Relaxed structures from a DFT study of the Si vacancy at the Si core of the Frank partial of vacancy type in SiC (P63mc)

They can include metastable forms and reference structures, such as a clean host or a free molecule. Learned potentials proposed many of the starting structures, and made any amorphous part.

The defect in the perfect supercell (C384Si383, charge +1, net moment 1 μB), relaxed in r2SCAN:
767
Lattice="15.992 -20.1532 0 15.992 20.1532 0 0 0 12.3107" pbc="T T T"
C 16 -18.236 0.008
C 17.77 -15.722 -0.001
C 10.662 -13.226 0
C 15.992 -13.217 -0.001
C 21.322 -13.223 0
Si 14.214 -12.588 0
Si 19.547 -12.587 -0.001
C 8.883 -10.701 0
C 14.214 -10.696 0
C 19.547 -10.695 0
Si 10.659 -10.075 0
Si 15.991 -10.071 0
Si 21.325 -10.073 0
C 10.657 -8.187 0
C 15.991 -8.184 0
C 21.325 -8.186 0
Si 7.102 -7.559 0
Si 12.434 -7.555 0
Si 17.769 -7.553 0
Si 23.103 -7.556 0
C 7.093 -5.661 0.001
C 12.431 -5.661 0
C 17.768 -5.66 0
C 23.105 -5.662 0
Si 5.314 -5.044 0.003
Si 10.653 -5.039 0.001
Si 15.99 -5.037 0
Si 21.326 -5.038 0
Si 26.66 -5.043 0.001
C 5.273 -3.15 0.02
C 21.329 -3.15 -0.001
C 26.668 -3.152 0.002
C 10.648 -3.15 0.001
C 15.99 -3.15 0
Si 3.473 -2.535 0.025
Si 8.869 -2.521 0.002
Si 14.211 -2.52 0
Si 19.549 -2.52 0
Si 24.887 -2.521 0
C 3.497 -0.628 0.017
C 8.871 -0.626 0.001
C 14.211 -0.626 0
C 19.55 -0.626 0
C 24.889 -0.626 0
C 30.253 -0.628 0.033
Si 5.312 0.002 0.011
Si 10.654 -0.003 0
Si 15.991 -0.003 0
Si 21.328 -0.003 0
Si 26.663 0 0.002
C 5.318 1.888 0.002
C 10.654 1.886 0
C 15.991 1.885 0
C 21.327 1.885 0
C 26.66 1.888 0
Si 7.104 2.52 0
Si 12.434 2.516 0
Si 17.769 2.514 0
Si 23.102 2.517 0
Si 28.431 2.525 0
C 7.103 4.413 0
C 12.435 4.41 0
C 17.769 4.408 0
C 23.102 4.411 0
C 28.433 4.417 0
Si 10.659 5.035 0
Si 15.991 5.031 0
Si 21.323 5.033 0
Si 26.653 5.04 0
C 10.66 6.924 0
C 15.991 6.919 -0.001
C 21.324 6.921 0
Si 14.214 7.55 0
Si 19.546 7.549 0
Si 8.885 7.557 0
Si 24.875 7.557 0
C 14.214 9.444 0
C 19.546 9.443 -0.001
C 8.885 9.451 0
Si 10.662 10.073 0
Si 15.992 10.061 -0.001
Si 21.321 10.069 0
C 15.993 11.949 0
C 10.664 11.962 0
C 21.319 11.96 0
Si 12.441 12.588 0
C 12.445 14.486 0
Si 16.006 15.082 0.019
Si 14.28 17.619 0.052
C 16.099 16.992 0.179
Si 15.096 -17.603 1.539
C 15.105 -15.723 1.539
Si 13.324 -15.104 1.539
Si 18.66 -15.098 1.539
C 13.326 -13.22 1.539
C 18.658 -13.217 1.539
Si 11.548 -12.591 1.539
Si 16.881 -12.585 1.539
C 11.548 -10.698 1.539
C 16.881 -10.694 1.539
C 22.212 -10.699 1.539
Si 13.325 -10.072 1.539
Si 18.658 -10.071 1.539
C 7.991 -8.188 1.539
C 13.324 -8.185 1.539
C 18.658 -8.184 1.539
C 23.991 -8.188 1.539
Si 9.768 -7.557 1.539
Si 15.101 -7.554 1.539
Si 20.436 -7.554 1.539
Si 25.768 -7.56 1.539
C 9.762 -5.661 1.539
C 15.1 -5.66 1.539
C 20.437 -5.661 1.539
C 25.771 -5.664 1.539
Si 7.984 -5.04 1.539
Si 13.322 -5.038 1.539
Si 18.658 -5.037 1.539
Si 23.993 -5.04 1.539
C 23.999 -3.15 1.539
C 29.329 -3.16 1.539
C 7.972 -3.15 1.539
C 13.32 -3.15 1.539
C 18.66 -3.15 1.539
Si 6.191 -2.524 1.539
Si 11.541 -2.52 1.539
Si 16.88 -2.52 1.539
Si 22.218 -2.52 1.539
Si 27.554 -2.523 1.539
C 6.199 -0.627 1.539
C 11.542 -0.626 1.539
C 16.881 -0.626 1.539
C 22.22 -0.626 1.539
C 27.559 -0.625 1.539
Si 7.986 -0.002 1.539
Si 13.322 -0.003 1.539
Si 18.659 -0.003 1.539
Si 23.995 -0.002 1.539
Si 29.323 0.01 1.539
Si 2.66 0.062 1.539
C 2.652 1.918 1.539
C 7.987 1.886 1.539
C 13.322 1.885 1.539
C 18.659 1.884 1.539
C 23.994 1.886 1.539
C 29.326 1.895 1.539
Si 4.448 2.533 1.539
Si 9.768 2.518 1.539
Si 15.101 2.515 1.539
Si 20.436 2.515 1.539
Si 25.767 2.52 1.539
C 4.44 4.421 1.539
C 9.769 4.412 1.539
C 15.101 4.409 1.539
C 20.436 4.409 1.539
C 25.768 4.413 1.539
Si 7.995 5.038 1.539
Si 13.325 5.033 1.539
Si 18.657 5.031 1.539
Si 23.988 5.036 1.539
C 7.995 6.926 1.539
C 13.325 6.921 1.539
C 18.658 6.919 1.539
C 23.989 6.924 1.539
Si 16.88 7.547 1.539
Si 6.22 7.561 1.539
Si 11.549 7.553 1.539
Si 22.211 7.553 1.539
C 11.549 9.447 1.539
C 16.88 9.441 1.539
C 22.21 9.448 1.539
Si 7.998 10.077 1.539
Si 13.326 10.066 1.539
Si 18.657 10.061 1.539
Si 23.986 10.075 1.539
C 18.656 11.948 1.539
C 13.326 11.954 1.539
Si 15.103 12.572 1.539
Si 20.429 12.585 1.539
C 15.103 14.462 1.539
C 20.42 14.486 1.539
Si 13.332 15.099 1.539
Si 18.634 15.081 1.539
C 18.445 16.991 1.539
C 16.882 17.181 1.539
C 16.099 16.993 2.898
C 30.253 -0.628 3.044
Si 14.28 17.619 3.026
Si 15.995 -20.091 3.083
C 16 -18.236 3.069
Si 17.775 -17.601 3.086
C 17.77 -15.721 3.079
Si 15.992 -15.099 3.079
C 10.662 -13.226 3.078
C 15.992 -13.217 3.078
C 21.322 -13.223 3.078
Si 14.214 -12.588 3.078
Si 19.547 -12.587 3.079
C 8.883 -10.701 3.077
C 14.214 -10.696 3.078
C 19.547 -10.695 3.078
Si 10.659 -10.075 3.078
Si 15.991 -10.071 3.078
Si 21.325 -10.073 3.078
C 10.657 -8.187 3.078
C 15.991 -8.184 3.078
C 21.325 -8.186 3.078
Si 7.102 -7.559 3.077
Si 12.434 -7.555 3.078
Si 17.769 -7.553 3.078
Si 23.103 -7.556 3.078
C 7.093 -5.661 3.076
C 12.431 -5.661 3.077
C 17.768 -5.66 3.078
C 23.105 -5.662 3.078
Si 5.314 -5.044 3.075
Si 10.653 -5.039 3.077
Si 15.99 -5.037 3.078
Si 21.326 -5.038 3.078
Si 26.66 -5.043 3.077
C 5.273 -3.15 3.058
C 21.329 -3.15 3.078
C 26.668 -3.152 3.076
C 10.648 -3.15 3.077
C 15.99 -3.15 3.078
Si 3.473 -2.534 3.053
Si 8.869 -2.521 3.075
Si 14.211 -2.52 3.078
Si 19.549 -2.52 3.078
Si 24.887 -2.521 3.078
C 3.498 -0.628 3.061
C 8.871 -0.626 3.076
C 14.211 -0.626 3.078
C 19.55 -0.626 3.078
C 24.889 -0.626 3.077
Si 5.312 0.001 3.067
Si 10.654 -0.003 3.077
Si 15.991 -0.003 3.078
Si 21.328 -0.003 3.078
Si 26.663 0 3.076
C 5.318 1.888 3.076
C 10.654 1.886 3.077
C 15.991 1.885 3.078
C 21.327 1.885 3.078
C 26.66 1.888 3.077
Si 7.104 2.52 3.078
Si 12.434 2.516 3.078
Si 17.769 2.514 3.078
Si 23.102 2.517 3.078
Si 28.431 2.526 3.078
C 7.103 4.413 3.078
C 12.435 4.41 3.078
C 17.768 4.408 3.078
C 23.102 4.411 3.078
C 28.433 4.417 3.078
Si 5.332 5.045 3.079
Si 10.659 5.035 3.078
Si 15.991 5.031 3.078
Si 21.323 5.033 3.078
Si 26.653 5.04 3.078
C 10.66 6.924 3.078
C 15.991 6.919 3.078
C 21.324 6.921 3.078
Si 14.214 7.55 3.078
Si 19.546 7.549 3.078
Si 8.885 7.557 3.078
Si 24.875 7.557 3.078
C 14.214 9.444 3.078
C 19.546 9.443 3.078
C 8.885 9.451 3.078
Si 10.662 10.073 3.078
Si 15.992 10.061 3.078
Si 21.321 10.069 3.078
C 15.993 11.949 3.078
C 10.664 11.962 3.078
C 21.319 11.96 3.077
Si 12.441 12.588 3.078
Si 17.77 12.571 3.079
C 12.445 14.486 3.077
C 17.771 14.461 3.081
Si 16.006 15.082 3.059
Si 16.897 17.619 4.547
Si 15.102 -17.62 4.624
C 15.107 -15.732 4.616
Si 13.326 -15.109 4.617
Si 18.661 -15.102 4.62
C 13.327 -13.223 4.617
C 18.658 -13.219 4.618
Si 11.549 -12.593 4.617
Si 16.881 -12.587 4.618
C 11.549 -10.699 4.616
C 16.881 -10.695 4.617
C 22.212 -10.698 4.617
Si 13.325 -10.073 4.617
Si 18.658 -10.071 4.617
C 7.992 -8.189 4.616
C 13.324 -8.186 4.617
C 18.658 -8.184 4.617
C 23.992 -8.187 4.617
Si 9.768 -7.557 4.616
Si 15.101 -7.554 4.617
Si 20.436 -7.554 4.617
Si 25.769 -7.558 4.617
C 9.763 -5.661 4.615
C 15.1 -5.661 4.616
C 20.437 -5.661 4.617
C 25.773 -5.662 4.617
Si 7.985 -5.041 4.614
Si 13.321 -5.038 4.616
Si 18.658 -5.037 4.617
Si 23.995 -5.039 4.617
C 2.661 -3.161 4.616
C 7.97 -3.15 4.609
C 24 -3.15 4.617
C 13.319 -3.15 4.616
C 18.66 -3.15 4.617
C 29.371 -3.149 4.587
Si 6.186 -2.524 4.606
Si 11.54 -2.52 4.616
Si 16.88 -2.52 4.617
Si 22.219 -2.52 4.617
Si 27.573 -2.523 4.601
C 0.897 -0.628 4.574
C 6.192 -0.627 4.607
C 11.541 -0.626 4.616
C 16.881 -0.626 4.617
C 22.22 -0.626 4.616
C 27.569 -0.626 4.606
Si 2.664 0.01 4.619
Si 7.982 -0.002 4.612
Si 13.322 -0.003 4.616
Si 18.66 -0.003 4.617
Si 23.997 -0.002 4.616
Si 29.34 0.001 4.613
C 2.663 1.895 4.615
C 7.986 1.886 4.615
C 13.322 1.885 4.616
C 18.659 1.884 4.617
C 23.994 1.886 4.616
C 29.33 1.887 4.611
Si 4.442 2.527 4.619
Si 9.768 2.517 4.616
Si 15.101 2.515 4.617
Si 20.436 2.515 4.617
Si 25.768 2.519 4.616
C 4.441 4.418 4.617
C 9.769 4.411 4.617
C 15.101 4.409 4.617
C 20.436 4.409 4.617
C 25.768 4.412 4.617
Si 7.995 5.038 4.617
Si 13.325 5.033 4.617
Si 18.657 5.031 4.617
Si 23.989 5.036 4.617
C 7.995 6.926 4.617
C 13.325 6.922 4.617
C 18.658 6.92 4.617
C 23.989 6.924 4.617
Si 16.88 7.549 4.617
Si 6.221 7.561 4.617
Si 11.55 7.554 4.617
Si 22.211 7.553 4.617
C 11.551 9.45 4.617
C 16.881 9.444 4.618
C 22.211 9.448 4.616
Si 7.998 10.077 4.617
Si 13.328 10.07 4.616
Si 18.658 10.064 4.618
Si 23.986 10.074 4.616
C 13.331 11.961 4.616
C 18.658 11.952 4.619
Si 15.108 12.586 4.614
Si 20.433 12.586 4.617
C 15.115 14.488 4.609
C 20.43 14.483 4.617
Si 13.342 15.11 4.609
Si 18.656 15.097 4.616
C 26.682 -3.149 6.148
C 30.218 -0.627 6.15
Si -0.002 0.001 6.148
Si 16 15.109 6.148
C 16.005 17.004 6.12
Si 14.232 17.629 6.144
C 15.998 -18.266 6.151
Si 17.772 -17.625 6.158
C 17.77 -15.734 6.155
Si 15.995 -15.107 6.157
C 10.663 -13.228 6.155
C 15.993 -13.222 6.155
C 21.323 -13.223 6.156
Si 14.215 -12.591 6.156
Si 19.548 -12.588 6.156
C 8.884 -10.702 6.155
C 14.215 -10.698 6.155
C 19.547 -10.696 6.156
Si 10.659 -10.076 6.155
Si 15.991 -10.072 6.156
Si 21.325 -10.073 6.155
C 10.658 -8.188 6.155
C 15.991 -8.185 6.155
C 21.326 -8.186 6.155
Si 7.105 -7.561 6.155
Si 12.434 -7.555 6.155
Si 17.768 -7.554 6.155
Si 23.103 -7.556 6.156
C 7.101 -5.665 6.155
C 12.431 -5.661 6.155
C 17.768 -5.66 6.155
C 23.106 -5.661 6.156
Si 5.326 -5.045 6.155
Si 10.653 -5.039 6.154
Si 15.989 -5.037 6.155
Si 21.327 -5.038 6.156
Si 26.666 -5.039 6.153
C 5.318 -3.154 6.154
C 10.647 -3.15 6.153
C 21.331 -3.15 6.156
C 15.989 -3.15 6.155
Si 3.546 -2.525 6.154
Si 8.867 -2.521 6.152
Si 14.21 -2.52 6.155
Si 19.55 -2.52 6.156
Si 24.895 -2.521 6.152
C 3.543 -0.626 6.152
C 8.868 -0.626 6.152
C 14.21 -0.626 6.156
C 19.551 -0.626 6.156
C 24.894 -0.626 6.152
Si 5.322 0 6.155
Si 10.652 -0.003 6.154
Si 15.99 -0.003 6.155
Si 21.329 -0.003 6.156
Si 26.669 -0.003 6.152
C 5.325 1.888 6.155
C 10.654 1.885 6.155
C 15.99 1.884 6.155
C 21.327 1.885 6.156
C 26.663 1.885 6.153
Si 7.105 2.52 6.156
Si 12.434 2.516 6.155
Si 17.768 2.515 6.155
Si 23.104 2.516 6.155
Si 28.435 2.52 6.155
C 7.105 4.414 6.155
C 12.435 4.41 6.155
C 17.768 4.409 6.155
C 23.103 4.41 6.155
C 28.435 4.413 6.154
Si 5.332 5.043 6.156
Si 10.66 5.036 6.155
Si 15.991 5.032 6.155
Si 21.324 5.033 6.155
Si 26.655 5.038 6.155
C 10.661 6.925 6.155
C 15.991 6.921 6.156
C 21.324 6.921 6.155
Si 19.546 7.55 6.156
Si 8.885 7.558 6.155
Si 14.215 7.552 6.155
Si 24.876 7.556 6.155
C 14.216 9.448 6.156
C 19.547 9.444 6.156
C 8.886 9.453 6.155
Si 10.664 10.075 6.155
Si 15.993 10.069 6.155
Si 21.322 10.069 6.156
C 10.667 11.966 6.155
C 15.994 11.96 6.155
C 21.321 11.959 6.156
Si 12.444 12.595 6.154
Si 17.77 12.585 6.156
C 12.452 14.494 6.152
C 17.772 14.483 6.156
Si 15.107 -17.632 7.694
C 15.108 -15.739 7.694
Si 13.329 -15.113 7.694
Si 18.66 -15.107 7.694
C 13.328 -13.226 7.694
C 18.658 -13.222 7.694
Si 11.549 -12.594 7.694
Si 16.882 -12.589 7.694
C 11.549 -10.7 7.694
C 16.881 -10.696 7.694
C 22.213 -10.698 7.694
Si 13.325 -10.074 7.694
Si 18.658 -10.071 7.694
C 7.993 -8.19 7.694
C 13.324 -8.186 7.694
C 18.658 -8.185 7.694
C 23.993 -8.186 7.694
Si 9.769 -7.558 7.694
Si 15.101 -7.554 7.694
Si 20.436 -7.554 7.694
Si 25.771 -7.556 7.694
C 9.766 -5.663 7.694
C 15.099 -5.66 7.694
C 20.437 -5.661 7.694
C 25.777 -5.66 7.694
Si 7.989 -5.042 7.694
Si 13.321 -5.038 7.694
Si 18.658 -5.037 7.694
Si 23.998 -5.039 7.694
C 2.663 -3.155 7.694
C 7.983 -3.152 7.694
C 13.317 -3.15 7.694
C 18.659 -3.15 7.694
C 24.008 -3.149 7.694
C 29.341 -3.148 7.694
Si 6.209 -2.523 7.694
Si 11.538 -2.52 7.694
Si 16.88 -2.52 7.694
Si 22.223 -2.52 7.694
Si 27.561 -2.521 7.694
C 0.89 -0.627 7.694
C 6.206 -0.626 7.694
C 11.538 -0.626 7.694
C 16.881 -0.626 7.694
C 22.224 -0.626 7.694
C 27.557 -0.626 7.694
Si 2.664 0.002 7.694
Si 7.986 -0.001 7.694
Si 13.32 -0.003 7.694
Si 18.66 -0.003 7.694
Si 24.001 -0.003 7.694
Si 29.327 -0.001 7.694
C 2.664 1.89 7.694
C 7.989 1.887 7.694
C 13.321 1.885 7.694
C 18.659 1.885 7.694
C 23.996 1.885 7.694
C 29.327 1.886 7.694
Si 4.442 2.524 7.694
Si 9.769 2.518 7.694
Si 15.101 2.515 7.694
Si 20.436 2.515 7.694
Si 25.771 2.517 7.694
C 4.441 4.417 7.694
C 9.77 4.412 7.694
C 15.101 4.409 7.694
C 20.436 4.409 7.694
C 25.77 4.411 7.694
Si 7.996 5.039 7.694
Si 13.325 5.033 7.694
Si 18.657 5.032 7.694
Si 23.99 5.035 7.694
C 7.996 6.927 7.694
C 13.326 6.923 7.694
C 18.657 6.92 7.694
C 23.99 6.923 7.694
Si 6.221 7.561 7.694
Si 11.55 7.555 7.694
Si 16.88 7.551 7.694
Si 22.212 7.553 7.694
C 16.881 9.446 7.694
C 22.211 9.448 7.694
C 11.551 9.451 7.694
Si 7.999 10.078 7.694
Si 13.329 10.073 7.694
Si 18.658 10.067 7.694
Si 23.987 10.074 7.694
C 13.331 11.966 7.694
C 18.658 11.957 7.694
Si 15.108 12.593 7.694
Si 20.434 12.588 7.694
C 15.115 14.494 7.694
C 20.432 14.485 7.694
Si 13.338 15.114 7.694
Si 18.658 15.105 7.694
Si 16.887 17.627 7.694
C 15.998 -18.266 9.237
Si 17.772 -17.625 9.231
C 17.77 -15.734 9.233
Si 15.995 -15.107 9.231
C 10.663 -13.227 9.233
C 15.993 -13.222 9.233
C 21.323 -13.223 9.233
Si 14.215 -12.591 9.232
Si 19.548 -12.588 9.232
C 8.884 -10.702 9.233
C 14.215 -10.698 9.233
C 19.547 -10.696 9.232
Si 10.659 -10.076 9.233
Si 15.991 -10.072 9.232
Si 21.325 -10.073 9.233
C 10.658 -8.188 9.233
C 15.991 -8.185 9.233
C 21.326 -8.186 9.233
Si 7.105 -7.561 9.233
Si 12.434 -7.555 9.233
Si 17.768 -7.554 9.233
Si 23.103 -7.556 9.233
C 7.101 -5.665 9.233
C 12.431 -5.661 9.233
C 17.768 -5.66 9.233
C 23.106 -5.661 9.232
Si 5.326 -5.045 9.233
Si 10.653 -5.039 9.234
Si 15.989 -5.037 9.233
Si 21.327 -5.038 9.232
Si 26.666 -5.039 9.235
C 5.318 -3.154 9.235
C 10.647 -3.15 9.235
C 15.989 -3.15 9.233
C 21.331 -3.15 9.232
C 26.682 -3.149 9.24
Si 3.546 -2.525 9.235
Si 8.867 -2.521 9.237
Si 14.21 -2.52 9.233
Si 19.55 -2.52 9.232
Si 24.895 -2.521 9.237
C 3.543 -0.625 9.237
C 8.868 -0.626 9.236
C 14.21 -0.626 9.233
C 19.551 -0.626 9.232
C 24.894 -0.626 9.236
C 30.218 -0.627 9.238
Si -0.002 0.001 9.24
Si 5.322 0 9.234
Si 10.652 -0.003 9.235
Si 15.99 -0.003 9.233
Si 21.329 -0.003 9.232
Si 26.669 -0.003 9.236
C 5.325 1.888 9.233
C 10.654 1.885 9.233
C 15.99 1.884 9.233
C 21.327 1.885 9.233
C 26.663 1.885 9.235
Si 7.105 2.52 9.233
Si 12.434 2.516 9.233
Si 17.768 2.515 9.233
Si 23.104 2.516 9.233
Si 28.435 2.52 9.233
C 7.105 4.414 9.233
C 12.435 4.41 9.233
C 17.768 4.409 9.233
C 23.103 4.41 9.233
C 28.435 4.413 9.234
Si 5.332 5.043 9.232
Si 10.66 5.036 9.233
Si 15.991 5.032 9.233
Si 21.324 5.033 9.233
Si 26.655 5.038 9.233
C 10.661 6.925 9.233
C 15.991 6.921 9.232
C 21.324 6.921 9.233
Si 19.546 7.55 9.232
Si 8.885 7.558 9.233
Si 14.215 7.552 9.233
Si 24.876 7.556 9.233
C 14.216 9.448 9.233
C 19.547 9.444 9.232
C 8.886 9.453 9.233
Si 10.664 10.075 9.233
Si 15.993 10.069 9.233
Si 21.322 10.069 9.233
C 10.667 11.966 9.233
C 15.994 11.96 9.233
C 21.321 11.959 9.233
Si 12.444 12.595 9.234
Si 17.77 12.585 9.232
C 12.452 14.494 9.236
C 17.772 14.483 9.233
Si 16 15.109 9.24
Si 14.232 17.629 9.244
C 16.005 17.004 9.268
Si 15.102 -17.62 10.764
C 15.106 -15.732 10.772
Si 13.326 -15.109 10.771
Si 18.661 -15.102 10.768
C 13.327 -13.223 10.772
C 18.658 -13.219 10.771
Si 11.549 -12.593 10.772
Si 16.881 -12.587 10.771
C 11.549 -10.699 10.772
C 16.881 -10.695 10.771
C 22.212 -10.698 10.772
Si 13.325 -10.073 10.771
Si 18.658 -10.071 10.771
C 7.992 -8.189 10.773
C 13.324 -8.186 10.772
C 18.658 -8.184 10.771
C 23.992 -8.187 10.772
Si 9.768 -7.557 10.772
Si 15.101 -7.554 10.772
Si 20.436 -7.554 10.771
Si 25.769 -7.558 10.772
C 9.763 -5.661 10.773
C 15.1 -5.66 10.772
C 20.437 -5.661 10.771
C 25.773 -5.662 10.772
Si 7.985 -5.041 10.774
Si 13.321 -5.038 10.772
Si 18.658 -5.037 10.771
Si 23.995 -5.039 10.772
C 2.661 -3.161 10.772
C 7.97 -3.15 10.779
C 24 -3.15 10.772
C 13.319 -3.15 10.772
C 18.66 -3.15 10.771
C 29.371 -3.149 10.802
Si 6.186 -2.524 10.783
Si 11.541 -2.52 10.773
Si 16.88 -2.52 10.771
Si 22.219 -2.52 10.771
Si 27.574 -2.523 10.787
C 0.897 -0.629 10.814
C 6.191 -0.627 10.781
C 11.541 -0.626 10.772
C 16.881 -0.626 10.771
C 22.22 -0.626 10.772
C 27.569 -0.627 10.782
Si 2.664 0.01 10.769
Si 7.982 -0.002 10.777
Si 13.322 -0.003 10.772
Si 18.66 -0.003 10.771
Si 23.997 -0.002 10.772
Si 29.34 0.001 10.775
C 2.663 1.895 10.773
C 7.986 1.886 10.773
C 13.322 1.885 10.772
C 18.659 1.884 10.771
C 23.994 1.886 10.772
C 29.33 1.887 10.777
Si 4.442 2.527 10.769
Si 9.768 2.517 10.772
Si 15.101 2.515 10.772
Si 20.436 2.515 10.771
Si 25.768 2.519 10.772
C 4.441 4.418 10.771
C 9.769 4.411 10.772
C 15.101 4.409 10.772
C 20.436 4.409 10.771
C 25.768 4.412 10.772
Si 7.995 5.038 10.771
Si 13.325 5.033 10.771
Si 18.657 5.031 10.771
Si 23.989 5.036 10.772
C 7.995 6.926 10.772
C 13.325 6.922 10.771
C 18.658 6.92 10.771
C 23.989 6.924 10.772
Si 16.88 7.549 10.771
Si 6.221 7.561 10.771
Si 11.55 7.554 10.772
Si 22.211 7.553 10.772
C 11.551 9.45 10.772
C 16.881 9.443 10.771
C 22.211 9.448 10.772
Si 7.998 10.077 10.772
Si 13.328 10.07 10.772
Si 18.658 10.064 10.77
Si 23.986 10.074 10.772
C 13.331 11.961 10.772
C 18.658 11.952 10.77
Si 15.108 12.586 10.774
Si 20.433 12.586 10.771
C 15.115 14.488 10.779
C 20.43 14.483 10.771
Si 13.342 15.11 10.78
Si 18.656 15.097 10.772
Si 16.897 17.618 10.842
Si 15.993 -20.091 12.303
Si 17.775 -17.601 12.302
Si 15.992 -15.099 12.309
Si 5.332 5.045 12.309
Si 17.77 12.571 12.309
C 17.771 14.461 12.307
